Relaxed crystal structures

Cr2SbO6 (P-31c), relaxed in r2SCAN:
{"group": "P-31c", "cell": {"a": 4.987, "c": 8.522}, "sites": [["Cr", "2b", 0, 0, 0], ["Cr", "2c", "1/3", "2/3", 0.25], ["Sb", "2d", "2/3", "1/3", 0.25], ["O", "12i", 0.3331, -0.0082, 0.1273]]}
